Relaxed structures from a DFT study of these cases:
- (cyclopentadienyl)tris(dimethylamido)hafnium adsorbed on a full inhibitor layer of benzotriazole (bound by benzotriazole → C6H5N3*; 2.0 per nm²) on bare W(110)
- the reaction [C6H4N3]H* + HfCp(NMe2)3 → [C6H4N3]Hf(C5H5)(NMe2)2* + HNMe2 (HfCp(NMe2)3 = (cyclopentadienyl)tris(dimethylamido)hafnium) at a full inhibitor layer of benzotriazole (bound by benzotriazole → C6H5N3*; 2.0 per nm²) on bare W(110)
- the reaction HfCp(NMe2)3 → C11H22HfN3* + H* (by C-H scission; HfCp(NMe2)3 = (cyclopentadienyl)tris(dimethylamido)hafnium) at a full inhibitor layer of benzotriazole (bound by benzotriazole → C6H5N3*; 2.0 per nm²) on bare W(110)
- the reaction HfCp(NMe2)3 → Hf(C5H5)(NMe2)2* + NMe2* (HfCp(NMe2)3 = (cyclopentadienyl)tris(dimethylamido)hafnium) at a full inhibitor layer of benzotriazole (bound by benzotriazole → C6H5N3*; 2.0 per nm²) on bare W(110)
- (cyclopentadienyl)tris(dimethylamido)hafnium adsorbed on a full inhibitor layer of benzotriazole (bound by benzotriazole → C6H5N3*; 2.0 per nm²), less one molecule per cell, on bare W(110)
- the reaction HfCp(NMe2)3 → C11H22HfN3* + H* (by C-H scission; HfCp(NMe2)3 = (cyclopentadienyl)tris(dimethylamido)hafnium) at a full inhibitor layer of benzotriazole (bound by benzotriazole → C6H5N3*; 2.0 per nm²), less one molecule per cell, on bare W(110)

They can include metastable forms and reference structures, such as a clean host or a free molecule. Learned potentials proposed many of the starting structures, and made any amorphous part.

A slab (C29H38HfN12W84), relaxed in r2SCAN+rVV10 with the first 42 atoms held:
164
Lattice="12.9382 0 0 -5.9863 11.47 0 0 0 30" pbc="T T F"
W 3.862 0.273 6
W 11.586 0.819 6
W 6.373 1.365 6
W 1.159 1.912 6
W 8.883 2.458 6
W 3.669 3.004 6
W -1.545 3.55 6
W 6.179 4.096 6
W 0.965 4.643 6
W 8.69 5.189 6
W 3.476 5.735 6
W -1.738 6.281 6
W 5.986 6.827 6
W 0.772 7.374 6
W 8.497 7.92 6
W 3.283 8.466 6
W -1.931 9.012 6
W 5.793 9.558 6
W 0.579 10.104 6
W -4.635 10.651 6
W 3.09 11.197 6
W 0 0 8.235
W 7.724 0.546 8.235
W 2.51 1.092 8.235
W 10.235 1.639 8.235
W 5.021 2.185 8.235
W -0.193 2.731 8.235
W 7.531 3.277 8.235
W 2.317 3.823 8.235
W 10.042 4.37 8.235
W 4.828 4.916 8.235
W -0.386 5.462 8.235
W 7.338 6.008 8.235
W 2.124 6.554 8.235
W -3.09 7.101 8.235
W 4.635 7.647 8.235
W -0.579 8.193 8.235
W 7.145 8.739 8.235
W 1.931 9.285 8.235
W -3.283 9.832 8.235
W 4.441 10.378 8.235
W -0.772 10.924 8.235
W 3.671 2.988 10.437
W -1.738 6.306 10.444
W 3.85 0.276 10.481
W 11.592 0.803 10.493
W 6.345 1.376 10.455
W 1.165 1.918 10.487
W 8.894 2.445 10.471
W -1.541 3.528 10.484
W 6.174 4.095 10.473
W 0.982 4.643 10.487
W 8.703 5.186 10.469
W 3.486 5.726 10.465
W 5.98 6.839 10.468
W 0.761 7.366 10.493
W 8.522 7.906 10.458
W 3.272 8.474 10.488
W -1.926 9.007 10.487
W 5.76 9.554 10.462
W 0.565 10.088 10.478
W -4.639 10.651 10.455
W 3.115 11.203 10.458
W 7.702 0.486 12.499
W 7.157 8.809 12.496
W 0.038 0.035 12.642
W 2.532 1.116 12.603
W 10.037 4.436 12.618
W 4.823 4.844 12.61
W -0.478 5.361 12.619
W 5.081 2.166 12.746
W -0.194 2.691 12.696
W 7.563 3.269 12.695
W 2.349 3.833 12.688
W 7.303 6.015 12.698
W 2.152 6.545 12.706
W -3.17 7.151 12.743
W -0.59 8.126 12.728
W 1.906 9.301 12.671
W -3.272 9.854 12.749
W 10.267 1.61 12.832
W 4.616 7.643 12.79
W 4.417 10.366 12.819
W -0.813 10.915 12.756
N 1.213 7.863 13.928
N 9.368 3.044 13.952
N 5.498 6.226 13.96
N 1.864 5.192 14.337
N 9.568 0.322 14.434
N 5.254 8.964 14.419
C 7.567 9.942 14.497
C 8.143 0.54 14.644
C 6.681 8.786 14.635
C 1.256 10.872 14.556
C 7.517 1.842 14.709
N 8.173 3.076 14.706
H 0.327 3.159 14.694
C 0.489 5.317 14.721
N 6.702 6.24 14.701
C 7.334 7.493 14.691
C -0.285 4.105 14.823
H 7.073 10.915 14.752
C 5.232 0.828 14.938
C 6.056 1.997 14.899
C 8.796 7.361 14.886
N 0.256 7.818 14.909
C -3.349 8.555 14.933
C -3.937 9.875 14.863
H 1.744 9.93 14.86
C -0.189 10.966 14.864
H 2.507 5.329 15.114
H 10.066 0.315 15.324
C -0.088 6.529 15.285
H 4.729 8.899 15.298
H 4.255 0.923 15.397
H -2.364 8.488 15.375
H 5.76 2.872 15.469
H 9.106 6.506 15.478
H -0.623 10.181 15.473
H -3.533 10.651 15.505
C -1.352 4.039 15.748
H 11.067 3.102 15.879
H 3.812 6.899 15.87
H 11.731 0.626 16.263
C -1.09 6.383 16.259
C -1.688 5.152 16.5
H 2.314 7.598 16.5
H 9.621 1.996 16.685
C 3.298 7.231 16.786
H -1.415 7.269 16.791
H 5.906 7.386 16.843
H 0.766 9.054 16.843
H -2.471 5.073 17.245
H 5.952 10.599 17.184
H 6.945 0.212 17.337
C 11.572 0.158 17.251
H 3.164 6.335 17.418
N 4.073 8.251 17.472
N 10.178 0.195 17.67
C 9.685 1.558 17.691
C 5.403 7.717 17.758
C 0.994 9.509 17.798
H 12.22 0.702 17.955
H 8.688 1.611 18.125
C 1.083 10.892 18.064
H 10.347 2.21 18.283
H 6.03 8.461 18.252
H 5.342 6.837 18.418
Hf 3.42 9.941 18.482
C 1.239 8.814 19.009
H 1.251 7.739 19.127
C 1.387 11.057 19.437
H 7.522 0.525 19.951
C 1.476 9.77 20.024
N 4.642 9.853 20.107
H 11.299 0.365 20.162
H 4.086 7.847 20.413
C 5.335 10.932 20.772
C 4.638 8.65 20.912
H 6.388 10.674 20.965
H 5.659 8.281 21.09
H 1.7 9.561 21.059
H 4.881 11.17 21.748
H 4.173 8.813 21.898

A slab (C29H38HfN12W84), relaxed in r2SCAN+rVV10 with the first 42 atoms held:
164
Lattice="12.9382 0 0 -5.9863 11.47 0 0 0 30" pbc="T T F"
W 3.862 0.273 6
W 11.586 0.819 6
W 6.373 1.365 6
W 1.159 1.912 6
W 8.883 2.458 6
W 3.669 3.004 6
W -1.545 3.55 6
W 6.179 4.096 6
W 0.965 4.643 6
W 8.69 5.189 6
W 3.476 5.735 6
W -1.738 6.281 6
W 5.986 6.827 6
W 0.772 7.374 6
W 8.497 7.92 6
W 3.283 8.466 6
W -1.931 9.012 6
W 5.793 9.558 6
W 0.579 10.104 6
W -4.635 10.651 6
W 3.09 11.197 6
W 0 0 8.235
W 7.724 0.546 8.235
W 2.51 1.092 8.235
W 10.235 1.639 8.235
W 5.021 2.185 8.235
W -0.193 2.731 8.235
W 7.531 3.277 8.235
W 2.317 3.823 8.235
W 10.042 4.37 8.235
W 4.828 4.916 8.235
W -0.386 5.462 8.235
W 7.338 6.008 8.235
W 2.124 6.554 8.235
W -3.09 7.101 8.235
W 4.635 7.647 8.235
W -0.579 8.193 8.235
W 7.145 8.739 8.235
W 1.931 9.285 8.235
W -3.283 9.832 8.235
W 4.441 10.378 8.235
W -0.772 10.924 8.235
W 3.67 2.987 10.436
W -1.738 6.305 10.446
W 3.85 0.275 10.48
W 11.592 0.803 10.492
W 6.345 1.376 10.455
W 1.165 1.917 10.487
W 8.894 2.445 10.471
W -1.541 3.529 10.484
W 6.174 4.095 10.472
W 0.983 4.643 10.487
W 8.702 5.186 10.467
W 3.487 5.726 10.464
W 5.98 6.839 10.468
W 0.762 7.365 10.493
W 8.523 7.906 10.458
W 3.272 8.473 10.487
W -1.925 9.006 10.485
W 5.761 9.555 10.461
W 0.565 10.088 10.477
W -4.639 10.65 10.454
W 3.116 11.203 10.457
W 7.7 0.486 12.499
W 7.157 8.807 12.496
W 0.038 0.035 12.641
W 2.531 1.114 12.604
W 10.037 4.436 12.617
W 4.823 4.844 12.61
W -0.478 5.36 12.62
W 5.08 2.166 12.746
W -0.196 2.689 12.695
W 7.562 3.269 12.695
W 2.349 3.831 12.687
W 7.303 6.017 12.698
W 2.154 6.545 12.706
W -3.171 7.151 12.743
W -0.589 8.125 12.729
W 1.906 9.3 12.67
W -3.27 9.853 12.749
W 10.265 1.61 12.831
W 4.616 7.643 12.79
W 4.417 10.366 12.818
W -0.811 10.913 12.755
N 1.212 7.861 13.926
N 9.367 3.044 13.952
N 5.497 6.226 13.961
N 1.863 5.19 14.335
N 9.568 0.321 14.433
N 5.254 8.965 14.418
C 7.565 9.944 14.496
C 8.143 0.54 14.643
C 6.681 8.787 14.635
C 1.255 10.872 14.556
C 7.516 1.841 14.709
N 8.171 3.076 14.705
H 0.332 3.157 14.695
C 0.489 5.315 14.72
N 6.701 6.241 14.7
C 7.334 7.494 14.69
C -0.282 4.102 14.828
H 7.071 10.916 14.752
C 5.23 0.829 14.94
C 6.055 1.997 14.9
C 8.796 7.363 14.886
N 0.255 7.817 14.907
C -3.349 8.556 14.932
C -3.937 9.876 14.86
H 1.742 9.93 14.859
C -0.19 10.966 14.864
H 2.506 5.329 15.112
H 10.067 0.312 15.322
C -0.092 6.528 15.281
H 4.728 8.9 15.296
H 4.253 0.924 15.398
H -2.364 8.489 15.374
H 5.76 2.873 15.467
H 9.105 6.508 15.48
H -0.626 10.181 15.471
H -3.533 10.653 15.502
C -1.35 4.033 15.75
H 11.073 3.095 15.882
H 3.82 6.896 15.871
H 11.727 0.618 16.274
C -1.097 6.38 16.253
C -1.689 5.148 16.499
H 2.315 7.575 16.507
H 9.619 1.985 16.693
C 3.303 7.216 16.79
H -1.425 7.266 16.783
H 0.766 9.048 16.835
H 5.919 7.411 16.851
H -2.472 5.069 17.244
H 5.943 10.583 17.182
C 11.566 0.143 17.258
H 6.94 0.204 17.344
H 3.179 6.314 17.415
N 4.067 8.239 17.484
N 10.173 0.182 17.676
C 9.683 1.545 17.699
C 5.402 7.716 17.769
C 0.989 9.498 17.794
H 12.217 0.679 17.966
H 8.686 1.599 18.133
C 1.076 10.88 18.067
H 10.346 2.196 18.291
H 6.015 8.456 18.284
H 5.347 6.821 18.408
Hf 3.41 9.928 18.486
C 1.228 8.797 19.002
H 1.24 7.722 19.115
C 1.372 11.038 19.442
H 7.505 0.503 19.962
C 1.46 9.748 20.023
N 4.622 9.842 20.12
H 11.255 0.363 20.182
H 4.093 7.828 20.419
C 5.291 10.931 20.795
C 4.624 8.64 20.926
H 6.343 10.685 21.004
H 5.648 8.288 21.12
H 1.68 9.534 21.058
H 4.819 11.165 21.762
H 4.142 8.797 21.904

A slab (C29H38HfN12W84), relaxed in r2SCAN+rVV10 with the first 42 atoms held:
164
Lattice="12.9382 0 0 -5.9863 11.47 0 0 0 30" pbc="T T F"
W 3.862 0.273 6
W 11.586 0.819 6
W 6.373 1.365 6
W 1.159 1.912 6
W 8.883 2.458 6
W 3.669 3.004 6
W -1.545 3.55 6
W 6.179 4.096 6
W 0.965 4.643 6
W 8.69 5.189 6
W 3.476 5.735 6
W -1.738 6.281 6
W 5.986 6.827 6
W 0.772 7.374 6
W 8.497 7.92 6
W 3.283 8.466 6
W -1.931 9.012 6
W 5.793 9.558 6
W 0.579 10.104 6
W -4.635 10.651 6
W 3.09 11.197 6
W 0 0 8.235
W 7.724 0.546 8.235
W 2.51 1.092 8.235
W 10.235 1.639 8.235
W 5.021 2.185 8.235
W -0.193 2.731 8.235
W 7.531 3.277 8.235
W 2.317 3.823 8.235
W 10.042 4.37 8.235
W 4.828 4.916 8.235
W -0.386 5.462 8.235
W 7.338 6.008 8.235
W 2.124 6.554 8.235
W -3.09 7.101 8.235
W 4.635 7.647 8.235
W -0.579 8.193 8.235
W 7.145 8.739 8.235
W 1.931 9.285 8.235
W -3.283 9.832 8.235
W 4.441 10.378 8.235
W -0.772 10.924 8.235
W 3.673 2.988 10.439
W -1.738 6.306 10.448
W 3.848 0.277 10.483
W 11.592 0.804 10.488
W 6.348 1.376 10.46
W 1.166 1.919 10.491
W 8.892 2.447 10.47
W -1.539 3.53 10.484
W 6.177 4.093 10.471
W 0.983 4.648 10.485
W 8.705 5.19 10.468
W 3.487 5.731 10.461
W 5.979 6.838 10.471
W 0.762 7.364 10.494
W 8.522 7.907 10.459
W 3.271 8.474 10.488
W -1.924 9.005 10.485
W 5.761 9.554 10.462
W 0.565 10.092 10.483
W -4.639 10.649 10.452
W 3.113 11.203 10.457
W 7.711 0.487 12.509
W 7.157 8.808 12.503
W 0.038 0.04 12.637
W 2.514 1.113 12.626
W 10.037 4.441 12.62
W 4.837 4.87 12.598
W -0.469 5.351 12.623
W -0.206 2.684 12.695
W 7.565 3.274 12.69
W 2.348 3.856 12.686
W 7.311 6.021 12.697
W 2.15 6.547 12.719
W -3.172 7.151 12.746
W -0.586 8.124 12.729
W 1.909 9.305 12.672
W -3.263 9.867 12.739
W 10.263 1.618 12.816
W 5.105 2.149 12.767
W 4.617 7.648 12.786
W 4.42 10.37 12.808
W -0.81 10.898 12.755
H 3.297 2.461 13.739
N 1.208 7.865 13.933
N 9.367 3.049 13.951
N 5.492 6.237 13.973
N 9.607 0.333 14.439
N 1.867 5.203 14.36
N 5.26 8.969 14.411
C 7.562 9.958 14.496
C 6.686 8.797 14.647
C 1.313 10.847 14.552
C 8.179 0.534 14.66
C 7.529 1.824 14.71
N 8.173 3.067 14.714
H 0.314 3.165 14.704
C 0.484 5.325 14.724
N 6.709 6.253 14.703
C 7.342 7.507 14.695
H 7.066 10.932 14.749
C -0.296 4.11 14.825
C 5.26 0.76 14.902
C 6.058 1.959 14.875
C 8.809 7.382 14.884
N 0.273 7.824 14.934
C -3.341 8.583 14.922
C -3.937 9.9 14.855
H 1.811 9.914 14.863
C -0.134 10.912 14.863
H 2.502 5.355 15.142
H 10.155 0.419 15.297
H 4.272 0.834 15.342
C -0.082 6.539 15.302
H 4.715 8.869 15.267
H -2.353 8.518 15.359
H 5.745 2.809 15.477
H 9.135 6.536 15.481
H -0.547 10.117 15.474
H -3.536 10.678 15.498
C -1.359 4.042 15.766
H 11.051 3.108 15.897
C -1.083 6.393 16.275
H 5.24 5.321 16.356
H 7.948 4.485 16.503
C -1.684 5.159 16.513
H -1.417 7.281 16.798
H 9.266 1.574 16.961
C 5.216 4.563 17.136
H 1.66 11.116 17.146
H 7.339 5.993 17.212
H -2.466 5.089 17.262
H 5.248 1.505 17.378
H 4.294 4.04 17.363
C 7.535 4.939 17.413
H 3.523 1.769 17.647
N 6.301 4.241 17.785
C 9.102 1.717 18.037
H 4.272 0.215 18.074
C 4.421 1.304 18.074
H 9.294 2.775 18.241
H 8.258 4.858 18.226
C 1.545 11.389 18.203
N 7.75 1.339 18.407
H 0.542 11.098 18.517
H 9.853 1.126 18.582
H 2.266 10.793 18.783
Hf 6.516 2.682 19.287
N 4.713 1.816 19.408
H 2.698 1.989 19.989
C 3.64 1.541 20.332
H 3.467 0.46 20.427
H 9.044 4.223 20.354
H 6.754 5.631 20.453
C 8.107 3.886 20.773
C 6.901 4.633 20.836
H 3.865 1.939 21.32
C 7.875 2.625 21.372
H 8.596 1.828 21.47
C 5.93 3.836 21.476
H 4.902 4.114 21.654
C 6.526 2.591 21.797
H 6.039 1.756 22.277

A slab (C29H38HfN12W84), relaxed in r2SCAN+rVV10 with the first 42 atoms held:
164
Lattice="12.9382 0 0 -5.9863 11.47 0 0 0 30" pbc="T T F"
W 3.862 0.273 6
W 11.586 0.819 6
W 6.373 1.365 6
W 1.159 1.912 6
W 8.883 2.458 6
W 3.669 3.004 6
W -1.545 3.55 6
W 6.179 4.096 6
W 0.965 4.643 6
W 8.69 5.189 6
W 3.476 5.735 6
W -1.738 6.281 6
W 5.986 6.827 6
W 0.772 7.374 6
W 8.497 7.92 6
W 3.283 8.466 6
W -1.931 9.012 6
W 5.793 9.558 6
W 0.579 10.104 6
W -4.635 10.651 6
W 3.09 11.197 6
W 0 0 8.235
W 7.724 0.546 8.235
W 2.51 1.092 8.235
W 10.235 1.639 8.235
W 5.021 2.185 8.235
W -0.193 2.731 8.235
W 7.531 3.277 8.235
W 2.317 3.823 8.235
W 10.042 4.37 8.235
W 4.828 4.916 8.235
W -0.386 5.462 8.235
W 7.338 6.008 8.235
W 2.124 6.554 8.235
W -3.09 7.101 8.235
W 4.635 7.647 8.235
W -0.579 8.193 8.235
W 7.145 8.739 8.235
W 1.931 9.285 8.235
W -3.283 9.832 8.235
W 4.441 10.378 8.235
W -0.772 10.924 8.235
W 3.673 2.988 10.44
W -1.739 6.307 10.446
W 3.848 0.278 10.484
W 11.591 0.805 10.487
W 6.348 1.377 10.462
W 1.166 1.918 10.489
W 8.891 2.446 10.469
W -1.54 3.531 10.482
W 6.175 4.092 10.474
W 0.983 4.647 10.483
W 8.705 5.189 10.469
W 3.488 5.731 10.462
W 5.98 6.838 10.471
W 0.762 7.363 10.493
W 8.522 7.906 10.459
W 3.271 8.474 10.489
W -1.924 9.005 10.483
W 5.762 9.555 10.462
W 0.566 10.093 10.483
W -4.639 10.649 10.451
W 3.113 11.203 10.458
W 7.713 0.483 12.514
W 7.16 8.811 12.502
W 0.038 0.041 12.637
W 2.514 1.114 12.627
W 10.035 4.442 12.621
W 4.836 4.866 12.605
W -0.471 5.354 12.617
W -0.21 2.686 12.692
W 7.565 3.269 12.692
W 2.343 3.853 12.683
W 7.311 6.02 12.697
W 2.149 6.546 12.716
W -3.171 7.155 12.749
W -0.586 8.124 12.727
W 1.912 9.306 12.673
W -3.262 9.867 12.738
W -0.809 10.899 12.746
W 10.261 1.618 12.814
W 5.103 2.148 12.782
W 4.621 7.649 12.785
W 4.425 10.372 12.81
H 3.287 2.453 13.749
N 9.358 3.048 13.946
N 1.206 7.865 13.934
N 5.508 6.242 13.963
N 1.847 5.199 14.348
N 9.625 0.343 14.447
N 5.263 8.967 14.41
C 7.562 9.962 14.495
C 6.689 8.799 14.647
C 1.351 10.838 14.563
C 8.197 0.535 14.668
C 7.534 1.819 14.718
N 8.168 3.066 14.715
H 0.267 3.163 14.683
C 0.466 5.326 14.719
N 6.72 6.257 14.709
C 7.351 7.512 14.695
H 7.063 10.935 14.746
C -0.332 4.118 14.799
C 5.281 0.722 14.917
C 6.06 1.933 14.891
C 8.816 7.388 14.886
N 0.273 7.823 14.936
C -3.337 8.592 14.924
C -3.938 9.906 14.854
H 1.859 9.911 14.875
C -0.098 10.888 14.853
H 2.493 5.358 15.12
H 10.17 0.451 15.303
C -0.087 6.54 15.307
H 4.719 8.873 15.267
H 4.298 0.772 15.368
H -2.349 8.531 15.362
H -0.509 10.067 15.428
H 5.728 2.762 15.507
H 9.136 6.545 15.492
H -3.538 10.69 15.488
C -1.399 4.057 15.74
H 10.997 3.13 15.862
H 1.979 3.328 16.144
H 5.052 5.782 16.21
C -1.089 6.397 16.28
H 1.671 1.627 16.549
H 3.325 2.243 16.456
H 7.001 4.685 16.498
C -1.711 5.169 16.5
C 2.303 2.497 16.78
C 4.541 5.043 16.819
H -1.419 7.286 16.804
H 3.459 5.049 16.904
H -1.724 10.634 17.139
H -2.5 5.099 17.241
C 6.67 4.207 17.424
H 6.563 0.073 17.516
H 7.096 3.204 17.463
N 5.206 4.134 17.478
H -3.095 11.463 17.901
C -2.055 11.164 18.041
H 0.574 4.097 18.056
N 2.268 2.85 18.198
N 4.769 0.845 18.314
H 7.034 4.78 18.284
H 0.225 2.414 18.447
C 6.16 0.461 18.462
C 0.941 3.229 18.621
H 6.779 1.318 18.749
Hf 4.17 2.721 18.783
H -2.02 10.443 18.872
H 0.303 11.154 19.231
H 0.932 3.474 19.683
H 5.301 5.353 20.193
C 4.858 4.424 20.52
H 2.693 4.909 20.595
H 6.623 3.07 20.704
C 3.486 4.192 20.738
C 5.555 3.216 20.783
C 3.327 2.837 21.129
C 4.609 2.238 21.17
H 4.824 1.212 21.429
H 2.392 2.346 21.353

A slab (C29H38HfN12W84, net moment 0.5 μB), relaxed in r2SCAN+rVV10 with the first 42 atoms held:
164
Lattice="12.9382 0 0 -5.9863 11.47 0 0 0 30" pbc="T T F"
W 3.862 0.273 6
W 11.586 0.819 6
W 6.373 1.365 6
W 1.159 1.912 6
W 8.883 2.458 6
W 3.669 3.004 6
W -1.545 3.55 6
W 6.179 4.096 6
W 0.965 4.643 6
W 8.69 5.189 6
W 3.476 5.735 6
W -1.738 6.281 6
W 5.986 6.827 6
W 0.772 7.374 6
W 8.497 7.92 6
W 3.283 8.466 6
W -1.931 9.012 6
W 5.793 9.558 6
W 0.579 10.104 6
W -4.635 10.651 6
W 3.09 11.197 6
W 0 0 8.235
W 7.724 0.546 8.235
W 2.51 1.092 8.235
W 10.235 1.639 8.235
W 5.021 2.185 8.235
W -0.193 2.731 8.235
W 7.531 3.277 8.235
W 2.317 3.823 8.235
W 10.042 4.37 8.235
W 4.828 4.916 8.235
W -0.386 5.462 8.235
W 7.338 6.008 8.235
W 2.124 6.554 8.235
W -3.09 7.101 8.235
W 4.635 7.647 8.235
W -0.579 8.193 8.235
W 7.145 8.739 8.235
W 1.931 9.285 8.235
W -3.283 9.832 8.235
W 4.441 10.378 8.235
W -0.772 10.924 8.235
W 3.673 2.988 10.44
W -1.738 6.307 10.446
W 3.848 0.277 10.485
W 11.591 0.804 10.487
W 6.347 1.377 10.461
W 1.166 1.918 10.49
W 8.891 2.446 10.47
W -1.54 3.531 10.483
W 6.175 4.093 10.474
W 0.982 4.647 10.483
W 8.705 5.189 10.469
W 3.487 5.731 10.462
W 5.98 6.838 10.471
W 0.763 7.364 10.493
W 8.522 7.906 10.459
W 3.271 8.474 10.489
W -1.924 9.005 10.483
W 5.761 9.555 10.462
W 0.566 10.092 10.483
W -4.639 10.649 10.452
W 3.113 11.203 10.458
W 7.711 0.485 12.512
W 7.159 8.81 12.502
W 0.038 0.04 12.638
W 2.514 1.112 12.627
W 10.036 4.441 12.621
W 4.836 4.868 12.604
W -0.47 5.355 12.617
W -0.209 2.685 12.691
W 7.564 3.27 12.694
W 2.344 3.853 12.681
W 7.311 6.022 12.699
W 2.151 6.547 12.717
W -3.171 7.154 12.748
W -0.585 8.124 12.729
W 1.911 9.306 12.674
W -3.263 9.866 12.738
W -0.809 10.899 12.748
W 10.261 1.618 12.815
W 5.101 2.149 12.778
W 4.62 7.648 12.786
W 4.423 10.372 12.812
H 3.294 2.456 13.744
N 9.36 3.05 13.947
N 1.208 7.864 13.935
N 5.504 6.239 13.965
N 1.854 5.198 14.348
N 9.619 0.344 14.447
N 5.26 8.966 14.412
C 7.56 9.958 14.496
C 6.686 8.796 14.646
C 1.342 10.845 14.563
C 8.191 0.54 14.666
C 7.532 1.826 14.721
N 8.169 3.07 14.714
H 0.276 3.16 14.684
C 0.474 5.323 14.721
N 6.714 6.254 14.708
C 7.345 7.508 14.698
H 7.061 10.931 14.748
C -0.322 4.115 14.806
C 5.279 0.737 14.928
C 6.059 1.944 14.896
C 8.811 7.384 14.887
N 0.271 7.822 14.933
C -3.341 8.587 14.926
C -3.941 9.901 14.854
H 1.847 9.917 14.875
C -0.106 10.901 14.857
H 2.504 5.336 15.121
H 10.163 0.451 15.303
C -0.085 6.537 15.305
H 4.716 8.871 15.269
H 4.296 0.792 15.378
H -2.354 8.525 15.365
H -0.519 10.081 15.434
H 5.728 2.779 15.505
H 9.131 6.539 15.49
H -3.54 10.685 15.49
C -1.39 4.053 15.743
H 11.01 3.123 15.867
H 1.917 3.364 16.205
C -1.09 6.394 16.275
H 4.957 5.902 16.354
H 3.275 2.282 16.476
H 6.902 4.672 16.489
C -1.707 5.165 16.5
H 1.624 1.653 16.579
C 2.256 2.522 16.818
H -1.419 7.282 16.8
C 4.45 5.145 16.942
H 3.372 5.17 17.062
H -2.497 5.095 17.241
H -1.728 10.662 17.159
C 6.585 4.248 17.447
H 6.565 0.109 17.522
H 7.017 3.25 17.537
N 5.125 4.177 17.531
H 2.89 0.025 17.923
H 0.529 4.079 18.141
C -2.055 11.197 18.06
N 2.234 2.845 18.242
N 4.77 0.88 18.324
H 6.973 4.874 18.26
C 6.16 0.495 18.469
H 0.197 2.386 18.503
C 0.909 3.204 18.686
H 6.779 1.35 18.76
Hf 4.146 2.746 18.822
H -2.017 10.478 18.893
H 0.303 11.184 19.235
H 0.907 3.428 19.752
H 5.243 5.357 20.27
C 4.814 4.419 20.588
H 6.596 3.085 20.744
H 2.643 4.875 20.678
C 5.527 3.216 20.829
C 3.446 4.165 20.806
C 4.594 2.22 21.207
C 3.306 2.804 21.18
H 4.824 1.194 21.448
H 2.378 2.297 21.401

A slab (C29H38HfN12W84), relaxed in r2SCAN+rVV10 with the first 42 atoms held:
164
Lattice="12.9382 0 0 -5.9863 11.47 0 0 0 30" pbc="T T F"
W 3.862 0.273 6
W 11.586 0.819 6
W 6.373 1.365 6
W 1.159 1.912 6
W 8.883 2.458 6
W 3.669 3.004 6
W -1.545 3.55 6
W 6.179 4.096 6
W 0.965 4.643 6
W 8.69 5.189 6
W 3.476 5.735 6
W -1.738 6.281 6
W 5.986 6.827 6
W 0.772 7.374 6
W 8.497 7.92 6
W 3.283 8.466 6
W -1.931 9.012 6
W 5.793 9.558 6
W 0.579 10.104 6
W -4.635 10.651 6
W 3.09 11.197 6
W 0 0 8.235
W 7.724 0.546 8.235
W 2.51 1.092 8.235
W 10.235 1.639 8.235
W 5.021 2.185 8.235
W -0.193 2.731 8.235
W 7.531 3.277 8.235
W 2.317 3.823 8.235
W 10.042 4.37 8.235
W 4.828 4.916 8.235
W -0.386 5.462 8.235
W 7.338 6.008 8.235
W 2.124 6.554 8.235
W -3.09 7.101 8.235
W 4.635 7.647 8.235
W -0.579 8.193 8.235
W 7.145 8.739 8.235
W 1.931 9.285 8.235
W -3.283 9.832 8.235
W 4.441 10.378 8.235
W -0.772 10.924 8.235
W -1.747 6.314 10.436
W 3.119 11.197 10.448
W 3.847 0.278 10.494
W 11.595 0.8 10.471
W 6.351 1.372 10.459
W 1.177 1.928 10.504
W 8.888 2.444 10.469
W 3.663 2.976 10.465
W -1.548 3.537 10.471
W 6.173 4.092 10.471
W 0.981 4.647 10.485
W 8.698 5.19 10.466
W 3.477 5.714 10.472
W 5.98 6.835 10.47
W 0.761 7.362 10.489
W 8.519 7.91 10.458
W 3.276 8.467 10.48
W -1.924 9.013 10.482
W 5.768 9.551 10.457
W 0.57 10.088 10.476
W -4.625 10.664 10.466
W 7.737 0.465 12.505
W 7.155 8.808 12.501
W 0.042 0.049 12.619
W -0.258 2.711 12.63
W 10.026 4.442 12.618
W 4.809 4.829 12.61
W -0.503 5.386 12.598
W 5.143 2.137 12.723
W 7.579 3.262 12.702
W 7.298 6.007 12.695
W 2.133 6.542 12.71
W -3.176 7.162 12.736
W -0.592 8.142 12.724
W 1.925 9.299 12.658
W -3.265 9.883 12.75
W -0.793 10.899 12.742
W 2.525 1.151 12.755
W 10.273 1.607 12.8
W 2.317 3.827 12.779
W 4.608 7.624 12.777
W 4.442 10.355 12.794
N 9.394 3.029 13.941
N 1.198 7.882 13.92
N 5.48 6.207 13.973
N 1.731 5.249 14.343
N 9.671 0.314 14.431
N 5.259 8.956 14.394
C 7.559 9.939 14.502
C 6.681 8.78 14.642
C 1.392 10.815 14.56
C 8.247 0.504 14.654
C 7.593 1.784 14.699
N 2.43 2.303 14.707
N 8.214 3.037 14.715
H 0.05 3.252 14.653
C 0.351 5.394 14.699
N 6.7 6.231 14.708
C 7.334 7.488 14.681
H 7.042 10.896 14.749
C -0.485 4.218 14.78
C -0.056 10.881 14.845
C 5.329 0.718 14.889
C 6.13 1.915 14.863
C 8.798 7.358 14.864
N 0.263 7.879 14.926
C -3.344 8.557 14.888
C -3.94 9.881 14.854
H 1.893 9.889 14.88
H 4.226 3.353 14.954
H 0.567 1.383 15.138
H 2.347 5.425 15.146
H 10.219 0.414 15.286
H 4.35 0.762 15.346
C -0.151 6.617 15.304
H -2.361 8.489 15.333
H 4.715 8.916 15.254
H -0.481 10.082 15.44
H 5.871 2.721 15.536
C 3.392 2.958 15.537
H 9.115 6.514 15.469
H 3.149 7.24 15.545
H -3.538 10.627 15.533
C 1.425 1.805 15.659
C -1.537 4.185 15.745
H 10.84 3.272 15.883
H 2.849 3.878 15.975
H 1.87 1.026 16.295
H 1.072 2.608 16.326
C -1.125 6.506 16.306
H 3.732 2.351 16.388
C -1.785 5.295 16.527
H 6.279 4.79 16.607
C 3.35 7.123 16.605
H 5.578 7.023 16.651
H -1.416 7.401 16.843
C 4.643 7.053 17.192
H 7.074 3.401 17.311
H -2.552 5.24 17.293
H 1.321 7.131 17.502
C 6.493 4.295 17.563
C 2.392 7.095 17.645
Hf 3.615 4.872 17.682
H 7.139 4.969 18.146
N 5.285 3.94 18.305
H 3.134 2.282 18.549
H 1.375 2.138 18.604
C 4.48 6.961 18.594
N 2.09 4.123 18.748
H -0.007 4.092 18.834
C 3.087 6.976 18.872
C 2.23 2.692 19.009
H 0.716 5.671 19.12
H 6.077 2.249 19.275
C 0.841 4.607 19.302
H 5.274 6.882 19.321
C 5.606 3.212 19.513
H 2.64 6.911 19.853
H 2.284 2.493 20.088
H 4.712 3.02 20.107
H 6.313 3.776 20.138
H 0.794 4.421 20.384
